Relaxed surfaces of CuZnTe2 (I-42d)

Miller indices refer to the conventional cell with roughly a = 6.0 Å, c = 11.9 Å. A slab's termination, or an adsorbate's site, needn't be the most stable one. Unless it was free, the lattice is the bulk crystal's, which may come from another functional.

A (001) slab (12 Cu, 24 Te and 12 Zn atoms), relaxed in r2SCAN+rVV10 with the first 24 atoms held:
48
Lattice="8.3998 0 0 0 8.3998 0 0 0 30.6007" pbc="T T F"
Zn 0 0 11.587
Cu 4.2 0 11.587
Cu 0 4.2 11.587
Zn 4.2 4.2 11.587
Te 6.245 0.055 13.072
Te 6.355 4.145 13.072
Te 2.045 4.255 13.072
Te 2.155 8.345 13.072
Zn 2.1 2.1 14.558
Cu 6.3 2.1 14.558
Cu 2.1 6.3 14.558
Zn 6.3 6.3 14.558
Te 8.345 2.045 16.043
Te 4.255 2.155 16.043
Te 4.145 6.245 16.043
Te 0.055 6.355 16.043
Cu 0 0 17.529
Zn 4.2 0 17.529
Zn 0 4.2 17.529
Cu 4.2 4.2 17.529
Te 2.045 0.055 19.014
Te 2.155 4.145 19.014
Te 6.245 4.255 19.014
Te 6.355 8.345 19.014
Te 1.405 0.08 7.115
Te 2.795 4.12 7.115
Te 5.604 4.279 7.112
Te 6.996 8.32 7.112
Cu 2.1 2.1 8.559
Zn 6.3 2.1 8.57
Zn 2.1 6.3 8.575
Cu 6.3 6.3 8.555
Te 4.142 2.006 10.099
Te 0.058 2.194 10.099
Te 8.338 6.205 10.099
Te 4.262 6.394 10.099
Cu 2.1 2.1 20.604
Zn 2.1 6.3 20.588
Zn 6.3 2.1 20.664
Cu 6.3 6.3 20.753
Cu 4.985 0.049 21.188
Cu 7.614 4.151 21.188
Zn 4.97 4.308 21.578
Zn 7.63 8.292 21.578
Te 0.14 2.117 22.341
Te 4.06 2.083 22.341
Te 0.138 6.113 22.43
Te 4.062 6.487 22.43

A (110) slab (6 Cu, 12 Te and 6 Zn atoms), relaxed in r2SCAN+rVV10:
24
Lattice="7.2765 0 0 -2.4283 6.8594 0 0 0 24.8691" pbc="T T F"
Te -0.133 2.587 6.868
Te 2.462 5.803 7.1
Cu 2.032 3.431 7.732
Zn 7.016 0.199 7.762
Zn -1.093 3.381 9.143
Cu 1.384 6.823 9.108
Te 3.689 2.509 9.32
Te -1.032 6.006 9.41
Te 2.507 6.102 11.306
Te 0.007 2.54 11.41
Zn 2.461 3.47 11.421
Cu -2.35 6.857 11.388
Zn 3.675 0.04 13.448
Cu -1.135 3.428 13.481
Te -1.207 5.97 13.46
Te 3.721 2.673 13.563
Te 0.183 2.576 15.459
Te 2.474 5.939 15.549
Zn -2.307 6.811 15.726
Cu 2.598 3.393 15.761
Cu 3.246 0.002 17.137
Zn 5.802 3.628 17.107
Te 3.676 2.373 17.769
Te -1.347 6.017 18.002

A (103) slab (16 Cu, 32 Te and 16 Zn atoms), relaxed in r2SCAN+rVV10:
64
Lattice="5.9396 0 0 0 21.4182 0 0 0 27.4426" pbc="T T F"
Te 5.263 8.716 7.396
Te 1.34 2.893 7.54
Te 4.707 13.258 8.015
Cu 5.705 11.017 8.202
Te 4.322 17.569 8.324
Zn 2.404 4.871 8.659
Te 1.364 7.314 8.901
Zn 5.649 15.476 8.922
Te 4.495 0.507 9.285
Zn 3.368 9.075 9.254
Cu 2.212 1.556 9.474
Zn 5.426 19.481 9.569
Cu 5.938 2.636 9.728
Te 1.747 11.139 9.747
Cu 3.204 13.194 10.024
Te 4.464 4.688 10.266
Te 1.697 15.17 10.542
Cu 3.135 17.297 10.575
Cu 0.041 6.643 10.955
Te 1.545 19.258 11.112
Zn 2.982 0.037 11.436
Te 4.492 8.613 11.548
Zn 0.14 10.699 11.795
Te 1.368 2.153 11.898
Te 4.446 12.743 12.211
Zn 2.999 4.175 12.381
Zn 0.08 14.821 12.58
Te 4.482 16.945 12.735
Te 1.484 6.248 12.97
Cu 0.075 18.946 13.15
Cu 2.927 8.27 13.476
Te 4.536 20.988 13.486
Cu 5.897 1.625 13.966
Te 1.566 10.325 13.957
Cu 3.045 12.368 14.293
Te 4.454 3.648 14.473
Te 1.512 14.368 14.708
Zn 3.05 16.492 14.863
Zn 0.03 5.72 15.062
Te 1.477 18.571 15.231
Te 4.337 7.742 15.544
Zn 3.11 20.615 15.647
Te 1.522 1.282 15.894
Zn 0.013 9.858 16.007
Te 4.515 12.056 16.331
Cu 3.011 3.252 16.488
Cu 0.166 14.017 16.868
Te 4.666 16.144 16.901
Te 1.494 5.207 17.177
Cu 0.234 18.12 17.419
Cu 2.968 7.259 17.714
Te 4.717 20.175 17.696
Zn 2.456 11.833 17.873
Cu 5.182 8.339 17.969
Zn 0.399 0.821 18.188
Te 1.525 9.388 18.158
Te 4.334 2.581 18.542
Zn 2.68 15.837 18.52
Zn 5.373 5.024 18.783
Te 1.353 13.745 19.119
Cu 2.735 20.296 19.241
Te 1.737 18.055 19.428
Te 4.31 7.003 19.903
Te 2.293 1.18 20.047

A (102) slab (10 Cu, 20 Te and 10 Zn atoms), relaxed in r2SCAN+rVV10:
40
Lattice="5.9396 0 0 0 16.8032 0 0 0 22.771" pbc="T T F"
Te 1.36 0.026 6.859
Te 1.383 4.193 6.916
Te 1.565 12.668 7.04
Te 1.725 8.392 7.15
Zn 2.589 2.085 7.733
Cu 2.603 6.168 7.734
Cu 2.641 10.576 7.716
Zn 2.665 14.858 7.768
Cu 0.19 0.024 9.117
Zn 0.098 4.243 9.169
Zn 0.153 8.439 9.21
Te 4.59 10.626 9.237
Cu 0.207 12.655 9.154
Te 4.565 2.046 9.36
Te 4.45 6.371 9.369
Te 4.67 14.726 9.354
Te 1.527 0.026 11.305
Cu 2.998 2.101 11.338
Te 1.564 4.202 11.385
Cu 2.998 6.302 11.433
Zn 3.064 10.506 11.353
Te 1.472 12.603 11.385
Zn 3.064 14.701 11.418
Te 1.527 8.377 11.466
Te 4.45 2.033 13.402
Te 4.565 6.357 13.411
Te 4.67 10.481 13.417
Te 4.59 14.581 13.534
Zn 0.098 4.161 13.602
Cu 0.207 12.552 13.617
Zn 0.153 16.767 13.561
Cu 0.19 8.379 13.654
Cu 2.603 2.236 15.037
Zn 2.589 6.318 15.038
Zn 2.665 10.348 15.003
Cu 2.641 14.631 15.055
Te 1.725 0.011 15.621
Te 1.565 12.539 15.731
Te 1.383 4.211 15.855
Te 1.36 8.377 15.912

A (116) slab (12 Cu, 24 Te and 12 Zn atoms), relaxed in r2SCAN+rVV10 with the first 16 atoms held:
48
Lattice="8.3998 0 0 0 13.9306 0 0 0 23.6885" pbc="T T F"
Cu 0 6.333 10.713
Zn 4.2 6.333 10.713
Cu 2.1 13.299 10.713
Zn 6.3 13.299 10.713
Te 6.245 1.95 11.137
Te 4.255 8.916 11.137
Te 2.155 1.851 11.184
Te 8.345 8.817 11.184
Zn 0 2.535 12.504
Cu 4.2 2.535 12.504
Zn 2.1 9.5 12.504
Cu 6.3 9.5 12.504
Te 0.055 5.117 12.929
Te 2.045 12.082 12.929
Te 4.145 5.018 12.976
Te 6.355 11.983 12.976
Te 4.152 2.838 7.167
Te 6.348 9.803 7.167
Te 8.333 2.509 7.342
Te 2.167 9.475 7.342
Zn 4.455 0.603 8.105
Zn 6.044 7.568 8.105
Cu 6.225 3.032 8.73
Cu 4.275 9.998 8.73
Zn 2.055 2.997 8.787
Zn 0.045 9.962 8.787
Cu 7.419 0.899 8.986
Cu 3.081 7.864 8.986
Te 1.994 5.654 9.366
Te 0.106 12.62 9.366
Te 6.347 5.496 9.462
Te 4.152 12.461 9.462
Cu 2.087 5.521 14.385
Zn 6.339 5.659 14.386
Cu 0.013 12.487 14.385
Zn 4.161 12.624 14.386
Te 8.289 1.104 14.695
Te 2.21 8.069 14.695
Te 4.252 1.352 14.789
Te 6.248 8.317 14.789
Zn 1.991 2.347 15.49
Cu 6.348 2.446 15.549
Zn 0.109 9.312 15.49
Cu 4.152 9.411 15.549
Te 6.975 4.516 16.711
Te 1.426 4.561 16.654
Te 0.674 11.527 16.654
Te 3.525 11.481 16.711

A (101) slab (12 Cu, 24 Te and 12 Zn atoms), relaxed in r2SCAN+rVV10:
48
Lattice="5.9396 0 0 0 13.2858 0 0 0 30.1989" pbc="T T F"
Te 1.849 10.52 7.378
Te 4.012 12.242 8.067
Te 1.498 6.018 8.162
Zn 2.604 8.276 8.436
Cu 5.912 10.856 9.158
Te 1.521 1.821 9.523
Cu 2.416 4.201 9.605
Te 4.723 8.693 9.848
Zn 5.714 13.229 10.12
Cu 0.181 6.585 10.239
Cu 3.192 13.199 10.321
Te 4.52 4.669 10.886
Te 1.534 11.351 11.18
Zn 0.136 2.665 11.653
Zn 3.085 9.195 11.816
Te 4.387 0.706 12.442
Te 1.437 7.268 12.381
Zn 3.057 5.278 12.957
Zn 0.033 11.997 13.245
Te 1.52 3.303 13.775
Te 4.47 9.96 13.897
Cu 0.031 7.975 14.36
Cu 2.957 1.364 14.521
Te 4.561 5.962 14.984
Te 1.591 12.646 15.215
Cu 5.926 3.958 15.678
Cu 3.001 10.632 15.839
Te 1.5 8.648 16.302
Te 4.489 2.019 16.424
Zn 3.002 6.611 16.954
Zn 0.087 0.044 17.242
Te 1.417 4.616 17.757
Te 4.407 11.34 17.818
Zn 0.115 9.412 18.383
Zn 3.105 2.657 18.546
Te 4.504 7.257 19.019
Te 1.55 0.653 19.313
Cu 0.222 5.409 19.878
Cu 3.151 12.023 19.96
Zn 2.744 5.379 20.079
Te 1.753 9.915 20.35
Cu 5.386 1.121 20.593
Te 4.491 3.501 20.676
Cu 2.942 7.752 21.041
Zn 5.574 10.331 21.763
Te 4.468 12.59 22.037
Te 1.043 6.365 22.132
Te 4.819 8.087 22.821

A (100) slab (8 Cu, 16 Te and 8 Zn atoms), relaxed in r2SCAN+rVV10 with the first 12 atoms held:
32
Lattice="5.9396 0 0 0 11.8842 0 0 0 26.1391" pbc="T T F"
Te 4.455 7.428 11.507
Te 1.562 4.457 11.585
Te 1.408 10.399 11.585
Te 4.455 1.486 11.662
Cu 0 0 13.07
Cu 2.97 2.971 13.07
Zn 0 5.942 13.07
Zn 2.97 8.913 13.07
Te 1.485 1.486 14.477
Te 4.377 4.457 14.554
Te 1.485 7.428 14.632
Te 4.532 10.399 14.554
Te 4.715 4.749 8.373
Te 2.044 7.971 8.423
Te 1.785 1.655 8.492
Te 4.191 9.89 8.588
Cu 3.308 3.235 9.846
Zn 0.364 6.246 9.769
Zn 0.023 2.862 9.939
Cu 2.917 5.989 9.926
Cu 0.137 8.808 10.019
Zn 2.98 11.78 10.025
Zn 0.01 3.076 16.114
Cu 3.107 6.047 16.12
Zn 2.993 0.109 16.2
Cu 5.887 8.866 16.213
Cu 0.338 11.62 16.293
Zn 3.334 8.61 16.37
Te 4.755 1.316 17.647
Te 1.221 4.966 17.551
Te 5.014 6.884 17.716
Te 1.745 10.106 17.766

A (114) slab (10 Cu, 20 Te and 10 Zn atoms), relaxed in r2SCAN+rVV10 with the first 16 atoms held:
40
Lattice="8.3998 0 0 4.1999 10.2891 0 0 0 25.2379" pbc="T T F"
Zn 4.2 6.863 10.8
Cu 8.4 6.863 10.8
Te 8.345 9.391 10.831
Te 4.255 9.48 10.768
Cu 2.1 0.004 12.013
Zn 6.3 0.004 12.013
Te 2.155 2.532 12.044
Te 6.245 2.621 11.981
Cu 4.2 3.435 13.225
Zn 8.4 3.435 13.225
Te 8.454 6.051 13.194
Te 4.145 5.962 13.257
Zn 6.3 6.865 14.438
Cu 10.5 6.865 14.438
Te 6.245 9.482 14.407
Te 10.554 9.392 14.47
Te 6.313 9.764 6.815
Te 10.522 9.425 7.014
Zn 6.192 7.654 8.022
Te 4.268 2.665 8.084
Cu 4.187 10.248 8.278
Zn 4.253 0.07 8.352
Te 8.345 2.434 8.515
Cu 11.469 8.083 8.856
Zn 2.227 3.247 9.518
Cu 6.226 3.266 9.526
Te 10.395 5.95 9.575
Te 6.344 5.829 9.692
Te 4.256 2.561 15.603
Te 8.41 2.479 15.661
Zn 8.367 10.183 15.746
Cu 4.213 10.17 15.779
Cu 6.348 3.693 16.221
Zn 2.121 3.819 16.25
Te 6.392 6.019 16.958
Te 10.451 6.273 16.997
Zn 4.31 7.444 17.335
Cu 8.34 7.523 17.425
Te 4.878 9.771 18.225
Te 7.721 9.732 18.289

A (211) slab (8 Cu, 16 Te and 8 Zn atoms), relaxed in r2SCAN+rVV10 with the first 12 atoms held:
32
Lattice="7.2765 0 0 0.0041 11.1132 0 0 0 24.2714" pbc="T T F"
Cu 2.428 6.351 10.37
Te 0.035 7.083 10.728
Zn 1.214 2.382 11.018
Te 6.034 3.196 11.41
Zn 0.004 9.526 11.667
Te 4.824 10.382 11.957
Cu 6.067 5.557 12.315
Te 3.673 6.33 12.571
Cu 4.852 1.588 12.963
Te 2.459 2.32 13.32
Zn 3.642 8.732 13.611
Te 1.186 9.547 14.002
Te 6.315 4.672 7.202
Te 4.847 0.686 7.87
Te 3.448 7.918 8.618
Cu 0.804 5.535 8.725
Zn 5.617 6.623 8.7
Zn 5.124 3.06 8.918
Te 2.605 3.954 9.483
Cu 3.722 10.267 9.589
Cu 6.153 10.727 9.676
Te 1.329 11.103 9.947
Zn 2.403 4.748 14.277
Te 7.214 5.68 14.6
Cu 1.44 0.762 15.035
Te 6.258 1.494 15.091
Cu 6.744 8.098 15.094
Zn 5.65 3.915 15.59
Zn 4.355 0.125 16.134
Te 4.548 8.697 16.078
Te 3.382 4.286 16.744
Te 2.531 1.617 17.199

A (111) slab (12 Cu, 24 Te and 12 Zn atoms), relaxed in r2SCAN+rVV10 with the first 19 atoms held:
48
Lattice="8.3998 0 0 -4.1999 12.6045 0 0 0 25.6962" pbc="T T F"
Cu 2.1 2.102 10.646
Zn 6.3 2.102 10.646
Te 2.045 9.823 11.09
Te -2.045 9.786 11.193
Cu 0 11.205 11.636
Zn 4.2 11.205 11.636
Te 4.255 6.322 12.08
Te -0.055 6.285 12.183
Cu -2.1 7.704 12.626
Zn 2.1 7.704 12.626
Te 2.045 2.821 13.07
Te 6.355 2.784 13.173
Cu 0 4.203 13.616
Zn 4.2 4.203 13.616
Te 0.055 11.924 14.06
Te 4.145 11.888 14.163
Zn 2.1 0.702 14.606
Cu 6.3 0.702 14.606
Te -2.155 8.423 15.05
Te -1.944 11.042 6.797
Te 2.36 11.198 7.179
Zn 0.076 11.956 8.05
Te 0.147 7.666 8.127
Cu -3.842 12.001 8.057
Te 4.211 7.739 8.443
Zn -1.964 9.131 8.584
Cu 2.128 9.164 8.615
Te 6.256 4.133 8.988
Te 2.164 4.267 9.431
Zn -0.107 5.588 9.651
Cu 4.274 5.568 9.659
Te 0.046 0.716 10.115
Te 4.148 0.699 10.228
Te 2.198 8.534 15.087
Zn -0.018 9.837 15.7
Cu 4.258 9.915 15.811
Zn 6.306 6.066 15.97
Cu 2.155 6.253 15.951
Te 0.123 4.855 16.132
Te 4.134 4.795 16.209
Zn 0.01 2.399 16.795
Cu 4.129 2.402 16.776
Te 6.229 1.195 17.191
Te 2.12 1.072 17.252
Cu -2.273 11.165 17.443
Zn 2.092 11.324 17.906
Te 4.167 9.904 18.325
Te -0.123 10.095 18.275
